Relaxed structures from a DFT study of a Si dangling bond (backed by three Si) near the interface of Al2O3 on Si(001)

They can include metastable forms and reference structures, such as a clean host or a free molecule. Learned potentials proposed many of the starting structures, and made any amorphous part.

A reaction's end (Al54H6NO93Si104, net moment 1 μB), relaxed in r2SCAN:
258
Lattice="10.8885 0 0 0 10.8885 0 0.0498 0.3116 31.9149" pbc="T T T"
O 1.462 4.245 0.03
O 4.049 7.094 0.102
Si 8.377 2.579 0.548
Si 0.248 5.294 0.522
Si 5.119 5.921 0.529
Si 6.018 10.43 0.491
Si 7.75 8.763 0.629
Si 10.706 0.44 0.679
Si 2.575 3.189 0.682
Si 3.057 8.256 0.707
Si 6.879 1.335 1.839
Si 1.397 6.961 1.796
Si 6.821 6.974 1.831
Si 1.447 1.551 1.947
Si 9.579 4.164 1.87
Si 9.507 9.694 1.874
Si 4.117 4.339 1.973
Si 4.327 9.679 1.993
Si 5.53 2.84 3.143
Si 2.859 0.158 3.223
Si 8.222 5.592 3.153
Si 0.051 8.314 3.162
Si 8.223 0.135 3.341
Si 0.025 2.856 3.313
Si 2.723 5.66 3.3
Si 5.56 8.269 3.364
Si 6.875 4.217 4.532
Si 1.437 9.673 4.536
Si 4.173 1.539 4.589
Si 1.4 4.248 4.633
Si 9.577 6.958 4.551
Si 9.585 1.499 4.671
Si 4.125 6.957 4.66
Si 6.899 9.642 4.699
Si 0.093 0.124 5.948
Si 5.511 5.561 5.935
Si 5.51 0.16 5.979
Si 2.79 2.877 5.955
Si 8.214 2.891 5.966
Si 0.041 5.614 5.962
Si 2.769 8.338 5.966
Si 8.267 8.284 6.003
Si 1.435 1.495 7.314
Si 6.873 1.521 7.342
Si 4.156 4.227 7.312
Si 9.581 4.244 7.327
Si 6.87 6.919 7.32
Si 1.422 6.967 7.326
Si 4.134 9.683 7.329
Si 9.632 9.669 7.327
Si 2.777 0.14 8.693
Si 8.265 0.15 8.675
Si 0.057 2.855 8.665
Si 5.502 2.884 8.686
Si 2.802 5.592 8.665
Si 8.228 5.585 8.7
Si 0.08 8.326 8.695
Si 5.511 8.305 8.665
Si 4.146 1.507 10.019
Si 1.43 4.218 10.004
Si 4.169 6.938 10.047
Si 9.591 6.979 10.028
Si 6.898 9.666 10.014
Si 9.598 1.511 10.079
Si 6.872 4.224 10.062
Si 1.418 9.676 10.078
Si 5.557 0.176 11.339
Si 0.063 5.595 11.331
Si 2.773 2.845 11.369
Si 8.203 2.859 11.441
Si 5.561 5.609 11.433
Si 2.796 8.294 11.392
Si 8.237 8.317 11.415
Si 0.056 0.14 11.463
Si 4.219 9.688 12.642
Si 4.191 4.166 12.684
Si 9.559 4.312 12.71
Si 1.417 6.903 12.717
Si 1.432 1.521 12.796
Si 6.856 1.471 12.832
Si 6.936 6.967 12.842
Si 9.544 9.673 12.831
Si 10.86 2.948 14.039
Si 2.833 5.501 13.983
Si 2.915 11.003 14.034
Si 0.047 8.248 14.08
Si 5.547 8.414 14.078
Si 5.489 2.864 14.165
Si 8.301 5.609 14.246
Si 8.166 11.011 14.276
Si 4.175 6.95 15.217
Si 1.497 9.638 15.275
Si 1.45 4.192 15.354
Si 9.501 1.665 15.492
Si 6.86 4.209 15.543
Si 4.132 1.485 15.561
Si 6.746 9.67 15.718
Si 9.72 7.113 15.831
Si 0.491 0.579 16.277
Si 2.161 2.275 16.536
Si 2.728 8.113 16.587
H 10.234 8.367 16.64
Si 5.637 5.857 16.659
Si 0.572 5.799 16.786
Si 5.595 0.431 17.115
Si 7.955 2.731 17.062
Si 7.845 8.076 17.109
O 1.677 6.971 17.177
O 6.741 6.875 17.402
O 6.981 1.369 17.526
H 4.791 5.267 17.714
O 3.65 8.717 17.749
H 0.125 9.972 18.015
N 0.158 10.985 17.966
O 2.103 2.28 18.192
O 0.47 5.008 18.217
H 10.142 0.438 18.301
O 8.41 8.768 18.45
O 8.261 3.36 18.495
O 5.196 0.379 18.755
Al 1.536 0.692 19.277
Al 1.088 3.556 19.27
Al 7.013 0.891 19.445
Al 3.497 8.514 19.481
O 1.894 9.801 19.46
O 8.783 0.618 19.636
O 2.522 4.597 19.604
O 5.332 7.693 19.664
O 0.367 2.017 19.792
O 5.463 4.726 19.832
Al 1.179 5.986 19.768
O 7.901 5.658 19.866
Al 6.231 6.248 20.007
Al 8.636 9.611 20.01
O 10.699 7.169 20.112
O 2.26 7.381 20.089
Al 7.558 3.826 20.162
O 6.555 2.304 20.332
Al 4.404 0.291 20.448
O 6.913 10.192 20.394
O 2.839 1.093 20.488
Al 0.902 8.668 20.462
Al 3.938 4.434 20.578
O 0.288 4.641 20.585
Al 9.81 1.637 20.688
Al 9.122 6.622 20.724
O 10.265 9.661 20.742
O 4.247 9.496 20.774
Al 5.917 8.778 20.991
O 8.153 8.13 21.116
O 9.036 3.161 21.177
O 4.126 3.034 21.634
O 6.136 6.625 21.796
O 5.219 0.757 21.959
Al 2.767 1.932 22.047
O 3.429 5.491 22.01
O 10.555 0.927 22.103
Al 5.84 2.511 22.102
O 6.907 4.066 22.072
Al 10.45 4.438 22.162
O 1.373 9.178 22.177
O 9.089 5.685 22.251
O 1.5 3.139 22.412
Al 10.646 10.032 22.54
Al 4.67 6.474 22.743
O 6.221 9.143 22.759
O 7.373 1.678 22.921
Al 8.197 8.446 22.909
Al 6.677 10.94 22.914
Al 8.318 3.139 22.982
Al 2.186 4.663 22.986
O 0.732 5.628 23.057
Al 7.216 5.588 23.105
O 9.999 8.311 23.185
O 2.152 0.907 23.329
O 3.997 7.962 23.279
O 8.365 10.221 23.26
Al 0.415 1.821 23.54
O 10.061 3.183 23.465
Al 2.446 8.754 23.454
O 5.297 2.745 23.984
O 5.487 5.587 23.999
Al 10.911 7.001 23.962
O 7.662 7.152 23.98
O 7.941 4.359 24.322
Al 4.994 9.188 24.291
O 10.771 10.798 24.28
O 2.996 4.139 24.441
O 5.755 10.836 24.517
O 1.476 7.833 24.614
Al 4.758 4.221 24.72
O 3.22 9.779 24.722
Al 9.143 10.486 24.853
Al 2.141 0.442 25.085
Al 5.076 1.427 25.095
O 1.033 2.061 25.315
O 10.255 6.162 25.367
Al 8.869 5.069 25.6
O 3.443 1.577 25.695
Al 7.401 7.682 25.666
O 5.713 8.296 25.665
O 8.554 9.052 25.716
Al 2.319 3.161 25.858
O 8.571 0.62 26.195
Al 1.997 8.434 26.237
O 1.45 10.216 26.45
O 4.501 4.351 26.499
O 7.724 6.102 26.462
O 5.875 2.019 26.572
O 1.852 4.914 26.567
O 9.872 4.228 26.818
O 3.472 7.441 26.781
Al 0.281 5.744 26.924
Al 3.395 5.705 27.074
Al 7.359 1.375 27.178
O 0.796 7.518 27.21
Al 5.188 8.115 27.433
Al 8.233 9.755 27.38
O 2.741 2.893 27.738
Al 4.731 2.868 27.686
O 7.253 8.293 27.698
Al 0.414 10.863 27.746
Al 9.676 2.979 27.997
O 9.943 9.725 27.976
O 7.964 2.651 28.18
Al 7.616 6.591 28.188
O 7.055 10.893 28.219
O 10.621 1.522 28.338
O 5.657 6.545 28.276
O 4.682 9.429 28.395
Al 10.641 8.133 28.509
O 9.433 6.892 28.554
O 0.514 5.225 28.691
O 4.434 1.356 28.782
Al 1.908 4.195 28.872
O 3.32 5.279 28.857
O 1.803 10.94 28.936
Al 2.706 1.542 28.952
O 5.605 3.775 28.965
Al 5.458 10.759 29.124
O 7.961 5.222 29.305
Al 5.006 5.398 29.424
Al 7.287 3.634 29.536
Al 9.812 5.407 29.627
O 9.905 3.512 29.689
O 1.648 2.694 29.896
O 0.571 8.578 29.91
Al 10.855 2.074 30.18
Al 1.414 9.942 30.379
O 5.719 10.925 30.84
O 0.404 0.429 31.031
O 5.541 5.55 31.038
O 7.539 3.155 31.159
O 10.296 6.015 31.174
H 8.218 8.7 31.158
H 3.442 2.879 31.517
O 2.644 9.624 31.497
O 9.795 1.985 31.885

A reaction's end (Al54H6NO93Si104, net moment 1 μB), relaxed in r2SCAN:
258
Lattice="10.8885 0 0 0 10.8885 0 0.0498 0.3116 31.9149" pbc="T T T"
O 1.458 4.251 0.016
O 4.036 7.091 0.102
Si 0.244 5.302 0.52
Si 5.109 5.922 0.534
Si 6.005 10.435 0.489
Si 8.37 2.582 0.551
Si 7.735 8.766 0.633
Si 10.697 0.438 0.684
Si 2.566 3.196 0.69
Si 3.046 8.255 0.711
Si 6.865 1.34 1.84
Si 1.385 6.965 1.805
Si 6.806 6.977 1.837
Si 9.57 4.171 1.868
Si 9.491 9.696 1.882
Si 1.433 1.556 1.951
Si 4.104 4.345 1.983
Si 4.313 9.683 1.994
Si 2.843 0.16 3.228
Si 5.514 2.842 3.152
Si 8.208 5.594 3.159
Si 0.034 8.316 3.172
Si 8.205 0.138 3.347
Si 0.009 2.861 3.317
Si 2.707 5.664 3.312
Si 5.543 8.273 3.37
Si 6.857 4.221 4.54
Si 1.418 9.679 4.545
Si 4.154 1.541 4.599
Si 1.382 4.251 4.644
Si 9.557 6.96 4.563
Si 9.566 1.506 4.677
Si 4.106 6.964 4.672
Si 6.879 9.645 4.708
Si 5.491 5.564 5.946
Si 0.073 0.131 5.957
Si 5.488 0.162 5.991
Si 2.768 2.877 5.968
Si 8.193 2.895 5.977
Si 0.019 5.617 5.975
Si 2.747 8.343 5.979
Si 8.245 8.286 6.016
Si 1.409 1.5 7.334
Si 4.133 4.23 7.323
Si 9.556 4.249 7.343
Si 6.843 6.922 7.337
Si 1.397 6.973 7.339
Si 4.11 9.688 7.346
Si 9.611 9.676 7.336
Si 6.851 1.524 7.352
Si 2.751 0.142 8.714
Si 8.241 0.151 8.686
Si 0.029 2.863 8.687
Si 5.478 2.886 8.696
Si 2.776 5.596 8.677
Si 8.203 5.59 8.718
Si 0.056 8.334 8.71
Si 5.479 8.305 8.686
Si 4.119 1.515 10.034
Si 1.4 4.235 10.023
Si 9.563 6.992 10.044
Si 6.873 9.666 10.026
Si 9.568 1.51 10.095
Si 6.844 4.226 10.075
Si 4.13 6.939 10.071
Si 1.394 9.676 10.104
Si 5.528 0.173 11.342
Si 2.74 2.854 11.377
Si 0.038 5.62 11.351
Si 5.528 5.608 11.446
Si 2.755 8.283 11.43
Si 8.207 8.323 11.436
Si 0.03 0.146 11.48
Si 8.167 2.855 11.453
Si 4.149 4.175 12.701
Si 9.527 4.319 12.697
Si 4.206 9.676 12.651
Si 1.404 1.534 12.809
Si 6.806 1.472 12.84
Si 1.368 6.912 12.789
Si 6.9 6.963 12.854
Si 9.514 9.686 12.852
Si 10.855 2.98 14.018
Si 2.804 5.503 14.025
Si 2.89 11.011 14.003
Si 5.524 8.411 14.093
Si 5.422 2.842 14.172
Si 8.257 5.576 14.226
Si 10.866 8.265 14.153
Si 8.134 0.15 14.276
Si 4.141 6.969 15.258
Si 1.492 9.666 15.262
Si 9.472 1.73 15.447
Si 1.429 4.172 15.397
Si 6.807 4.184 15.523
Si 4.071 1.455 15.575
Si 9.572 6.945 15.699
Si 6.746 9.664 15.725
Si 0.426 0.588 16.21
Si 2.112 2.232 16.577
Si 5.646 5.863 16.63
Si 2.669 8.153 16.59
Si 0.511 5.828 16.744
Si 7.932 2.734 17.026
Si 5.583 0.417 17.085
Si 7.896 8.049 17.055
O 1.548 7.059 17.166
H 9.902 9.787 17.168
O 6.803 6.839 17.349
O 6.966 1.367 17.519
N 10.436 10.551 17.574
H 4.826 5.304 17.725
O 3.545 8.77 17.798
H 9.775 0.217 18.134
O 0.426 5.077 18.21
O 2.23 2.366 18.251
H 0.258 10.143 18.251
O 8.429 8.719 18.441
O 8.268 3.335 18.473
O 5.204 0.357 18.748
Al 1.058 3.645 19.212
Al 1.694 0.925 19.327
O 1.423 10.101 19.284
Al 6.995 0.884 19.402
Al 3.748 8.269 19.433
O 8.762 0.592 19.611
O 0.319 2.039 19.611
O 2.508 4.688 19.582
O 5.44 7.64 19.568
Al 1.167 6.06 19.735
O 5.444 4.699 19.817
O 7.932 5.621 19.862
Al 6.269 6.174 19.979
O 2.243 7.51 19.99
Al 8.588 9.591 19.998
Al 7.613 3.781 20.135
O 10.698 7.216 20.111
O 6.575 2.286 20.33
Al 0.862 8.783 20.391
O 6.878 10.171 20.387
Al 4.48 11.072 20.445
O 2.935 1.033 20.552
Al 9.833 1.61 20.622
Al 3.918 4.433 20.557
O 0.289 4.674 20.571
Al 9.13 6.626 20.712
O 4.269 9.379 20.723
O 10.157 9.626 20.803
Al 6.003 8.668 21.02
O 8.085 8.102 21.116
O 9.066 3.133 21.151
O 4.156 3.053 21.628
O 6.087 6.664 21.747
O 5.216 0.737 21.967
O 10.645 0.937 22.017
O 3.411 5.507 21.983
Al 2.866 1.906 22.098
Al 5.861 2.507 22.079
O 6.936 4.066 22.053
Al 10.45 4.441 22.142
O 1.381 9.233 22.116
O 9.093 5.689 22.238
O 1.553 3.103 22.371
Al 10.63 10.048 22.52
Al 4.651 6.475 22.741
O 6.224 9.135 22.775
O 7.38 1.671 22.911
Al 8.219 8.444 22.918
Al 6.677 10.931 22.916
Al 8.339 3.121 22.967
Al 2.188 4.643 22.961
O 0.733 5.605 23.053
Al 7.234 5.572 23.104
O 10.009 8.303 23.183
O 8.373 10.224 23.236
O 3.985 7.97 23.268
O 2.2 0.885 23.35
O 10.087 3.167 23.43
Al 2.438 8.79 23.416
Al 0.448 1.807 23.506
O 5.305 2.734 23.972
O 5.498 5.569 23.961
Al 10.92 6.991 23.953
O 7.66 7.14 23.966
O 10.745 10.846 24.233
O 7.965 4.344 24.309
Al 4.993 9.181 24.295
O 3.009 4.128 24.411
O 5.758 10.832 24.523
O 1.474 7.855 24.573
Al 4.763 4.213 24.707
O 3.221 9.765 24.739
Al 9.135 10.508 24.838
Al 2.174 0.461 25.109
Al 5.099 1.431 25.104
O 1.061 2.069 25.293
O 10.255 6.161 25.357
Al 8.878 5.06 25.598
O 3.47 1.592 25.72
Al 7.405 7.678 25.66
O 5.715 8.279 25.653
O 8.546 9.063 25.684
Al 2.323 3.186 25.857
O 8.568 0.629 26.186
Al 2.012 8.449 26.2
O 7.722 6.09 26.447
O 1.441 10.233 26.432
O 4.493 4.354 26.482
O 1.854 4.936 26.513
O 5.896 2.04 26.569
O 9.883 4.223 26.813
O 3.476 7.443 26.765
Al 0.291 5.749 26.915
Al 3.383 5.709 27.066
Al 7.369 1.385 27.187
O 0.809 7.528 27.177
Al 5.186 8.11 27.422
Al 8.232 9.76 27.359
O 2.728 2.915 27.746
Al 4.729 2.874 27.678
O 7.269 8.287 27.67
Al 0.414 10.865 27.748
O 9.941 9.724 27.946
Al 9.687 2.985 28.004
O 7.975 2.658 28.189
Al 7.624 6.587 28.174
O 7.058 10.893 28.21
O 10.621 1.52 28.342
O 5.666 6.551 28.271
O 4.691 9.434 28.372
O 9.453 6.879 28.514
Al 10.648 8.135 28.476
O 0.535 5.227 28.678
O 4.433 1.361 28.764
Al 2.704 1.546 28.948
Al 1.916 4.197 28.925
O 3.321 5.288 28.85
O 1.806 10.941 28.929
O 5.606 3.786 28.953
Al 5.458 10.762 29.118
O 7.971 5.229 29.3
Al 5.007 5.409 29.422
Al 7.285 3.645 29.538
Al 9.826 5.412 29.619
O 9.925 3.522 29.689
O 1.652 2.683 29.911
O 0.57 8.588 29.877
Al 10.851 2.072 30.195
Al 1.409 9.943 30.376
O 5.708 10.929 30.833
O 0.397 0.424 31.032
O 5.535 5.554 31.037
O 7.541 3.16 31.154
O 10.307 6.03 31.16
H 8.203 8.701 31.162
H 3.44 2.888 31.527
O 2.637 9.614 31.49
O 9.789 1.984 31.88

A reaction's end (Al54H6NO93Si104, net moment 1 μB), relaxed in r2SCAN:
258
Lattice="10.8885 0 0 0 10.8885 0 0.0498 0.3116 31.9149" pbc="T T T"
O 1.471 4.258 0.023
O 4.056 7.107 0.103
Si 8.382 2.587 0.549
Si 0.252 5.304 0.519
Si 5.122 5.929 0.527
Si 6.021 10.442 0.488
Si 7.755 8.776 0.631
Si 10.712 0.446 0.679
Si 2.581 3.202 0.683
Si 3.058 8.267 0.704
Si 6.885 1.345 1.842
Si 1.401 6.972 1.798
Si 6.827 6.983 1.831
Si 1.453 1.562 1.947
Si 9.587 4.173 1.873
Si 9.512 9.705 1.881
Si 4.124 4.35 1.977
Si 4.329 9.69 1.993
Si 5.539 2.853 3.148
Si 2.866 0.173 3.228
Si 8.231 5.605 3.158
Si 0.059 8.326 3.168
Si 8.23 0.148 3.347
Si 0.035 2.868 3.32
Si 2.731 5.675 3.304
Si 5.566 8.282 3.365
Si 6.884 4.229 4.539
Si 1.445 9.687 4.544
Si 4.184 1.554 4.597
Si 1.413 4.263 4.641
Si 9.586 6.971 4.56
Si 9.595 1.511 4.68
Si 4.132 6.971 4.668
Si 6.907 9.654 4.705
Si 5.522 5.575 5.944
Si 0.103 0.136 5.962
Si 5.522 0.175 5.988
Si 2.807 2.897 5.967
Si 8.226 2.906 5.976
Si 0.053 5.63 5.971
Si 8.277 8.299 6.014
Si 2.779 8.355 5.976
Si 1.45 1.515 7.321
Si 4.174 4.245 7.334
Si 9.594 4.26 7.337
Si 6.878 6.933 7.331
Si 1.433 6.985 7.34
Si 4.146 9.7 7.341
Si 9.644 9.679 7.347
Si 6.888 1.535 7.354
Si 2.795 0.166 8.704
Si 8.275 0.163 8.693
Si 0.074 2.874 8.676
Si 5.529 2.901 8.708
Si 2.817 5.619 8.683
Si 8.244 5.605 8.711
Si 0.095 8.339 8.723
Si 5.52 8.32 8.68
Si 4.169 1.524 10.038
Si 1.445 4.242 10.015
Si 6.907 9.673 10.033
Si 9.618 1.525 10.089
Si 6.907 4.244 10.084
Si 4.176 6.968 10.076
Si 9.601 6.987 10.058
Si 1.439 9.707 10.092
Si 5.571 0.182 11.363
Si 2.796 2.876 11.375
Si 0.077 5.601 11.363
Si 5.582 5.63 11.441
Si 2.808 8.343 11.428
Si 8.249 8.335 11.444
Si 0.073 0.163 11.482
Si 8.249 2.876 11.465
Si 4.211 4.195 12.694
Si 1.405 6.955 12.731
Si 4.235 9.726 12.71
Si 6.892 1.48 12.828
Si 1.458 1.555 12.801
Si 9.62 4.288 12.772
Si 6.944 6.977 12.865
Si 9.56 9.7 12.856
Si 2.866 5.589 13.953
Si 2.908 0.192 14.073
Si 0.079 2.95 14.131
Si 5.513 2.856 14.146
Si 10.9 8.257 14.14
Si 5.575 8.436 14.128
Si 8.313 5.58 14.249
Si 8.206 0.168 14.302
Si 1.528 9.65 15.249
Si 4.187 6.975 15.265
Si 1.556 4.297 15.37
Si 6.873 4.171 15.533
Si 4.162 1.533 15.598
Si 9.59 1.675 15.556
Si 9.593 6.976 15.713
Si 6.817 9.68 15.746
Si 0.159 11.014 16.459
Si 5.686 5.846 16.631
Si 2.708 8.162 16.599
Si 0.535 5.869 16.736
Si 2.94 3.08 16.807
Si 5.634 0.423 17.093
Si 7.991 2.715 17.064
Si 7.943 8.076 17.107
O 1.562 7.099 17.163
H 1.133 0.853 17.339
O 6.829 6.853 17.276
N 9.984 9.974 17.296
O 6.998 1.374 17.532
H 4.882 5.304 17.743
O 3.578 8.779 17.802
H 10.456 9.273 17.853
H 9.369 10.498 17.907
O 2.193 2.514 18.175
O 0.424 5.094 18.178
O 8.308 3.343 18.496
O 8.267 8.569 18.615
O 5.228 0.341 18.744
Al 1.602 0.873 19.147
Al 1.006 3.658 19.208
O 1.388 10.053 19.247
Al 3.716 8.267 19.447
Al 6.984 0.869 19.45
O 8.738 0.553 19.61
O 0.302 2.043 19.561
O 2.448 4.706 19.618
O 5.411 7.634 19.591
O 5.369 4.714 19.817
Al 1.125 6.068 19.751
O 7.891 5.607 19.869
Al 6.23 6.162 20.006
O 2.216 7.5 19.992
O 10.659 7.225 20.094
Al 8.553 9.571 20.059
Al 7.629 3.77 20.156
O 6.551 2.303 20.315
O 2.863 1.06 20.421
Al 0.832 8.801 20.365
Al 4.405 11.08 20.416
O 0.201 4.686 20.536
O 6.86 10.186 20.478
Al 9.832 1.579 20.583
Al 3.865 4.445 20.577
Al 9.095 6.623 20.709
O 4.236 9.388 20.721
O 10.127 9.611 20.832
Al 5.969 8.666 21.038
O 9.057 3.098 21.156
O 8.056 8.086 21.174
O 4.093 3.04 21.614
O 6.063 6.643 21.767
O 5.156 0.743 21.932
O 10.63 0.931 22
Al 2.767 1.899 22.002
O 6.914 4.057 22.048
O 3.384 5.504 22.008
Al 5.811 2.505 22.065
Al 10.425 4.413 22.134
O 1.362 9.224 22.113
O 9.066 5.672 22.237
O 1.487 3.127 22.332
Al 10.623 10.043 22.52
Al 4.63 6.464 22.759
O 6.17 9.121 22.79
O 7.332 1.657 22.886
Al 8.21 8.433 22.948
Al 6.635 10.915 22.871
Al 8.305 3.099 22.967
Al 2.157 4.635 22.967
O 0.703 5.597 23.041
Al 7.215 5.564 23.103
O 9.995 8.306 23.214
O 8.33 10.215 23.242
O 2.158 0.908 23.313
O 3.958 7.953 23.282
O 10.049 3.151 23.443
Al 2.414 8.771 23.407
Al 0.404 1.794 23.502
O 5.282 2.741 23.958
O 5.479 5.565 23.979
Al 10.9 6.979 23.952
O 7.641 7.128 23.984
O 10.711 10.855 24.225
O 7.936 4.33 24.312
Al 4.968 9.183 24.29
O 2.977 4.12 24.416
O 5.73 10.835 24.502
O 1.459 7.837 24.575
Al 4.737 4.207 24.705
O 3.192 9.775 24.709
Al 9.1 10.507 24.83
Al 2.154 0.459 25.075
Al 5.077 1.432 25.082
O 1.036 2.057 25.287
O 10.24 6.147 25.356
Al 8.854 5.054 25.593
O 3.447 1.585 25.698
Al 7.38 7.676 25.67
O 5.69 8.288 25.662
O 8.523 9.062 25.688
Al 2.303 3.167 25.849
O 8.553 0.629 26.187
Al 1.982 8.441 26.198
O 1.421 10.227 26.416
O 4.478 4.352 26.482
O 1.837 4.921 26.533
O 7.709 6.088 26.456
O 5.873 2.035 26.558
O 9.859 4.22 26.815
O 3.452 7.444 26.768
Al 0.269 5.741 26.912
Al 3.371 5.707 27.061
Al 7.346 1.382 27.179
O 0.782 7.522 27.178
Al 5.165 8.112 27.427
Al 8.218 9.758 27.36
O 2.72 2.9 27.733
Al 4.718 2.872 27.673
O 7.252 8.286 27.677
Al 0.4 10.865 27.73
Al 9.664 2.978 28.001
O 9.928 9.724 27.951
O 7.954 2.648 28.191
Al 7.61 6.587 28.18
O 7.04 10.89 28.206
O 10.611 1.52 28.336
O 5.648 6.549 28.27
O 4.674 9.426 28.396
O 9.431 6.886 28.537
Al 10.633 8.135 28.484
O 0.513 5.226 28.678
O 4.424 1.357 28.766
O 3.307 5.282 28.846
Al 2.694 1.542 28.939
Al 1.9 4.193 28.888
O 1.794 10.938 28.916
O 5.592 3.78 28.956
Al 5.449 10.76 29.121
O 7.956 5.224 29.303
Al 4.993 5.403 29.417
Al 7.272 3.64 29.54
Al 9.811 5.409 29.621
O 9.909 3.516 29.686
O 1.646 2.688 29.899
O 0.565 8.583 29.882
Al 10.849 2.072 30.18
Al 1.409 9.942 30.366
O 5.718 10.937 30.836
O 0.403 0.428 31.028
O 5.531 5.555 31.031
O 7.542 3.166 31.161
O 10.302 6.019 31.166
H 8.227 8.713 31.161
H 3.448 2.897 31.515
O 2.64 9.622 31.483
O 9.799 1.99 31.882
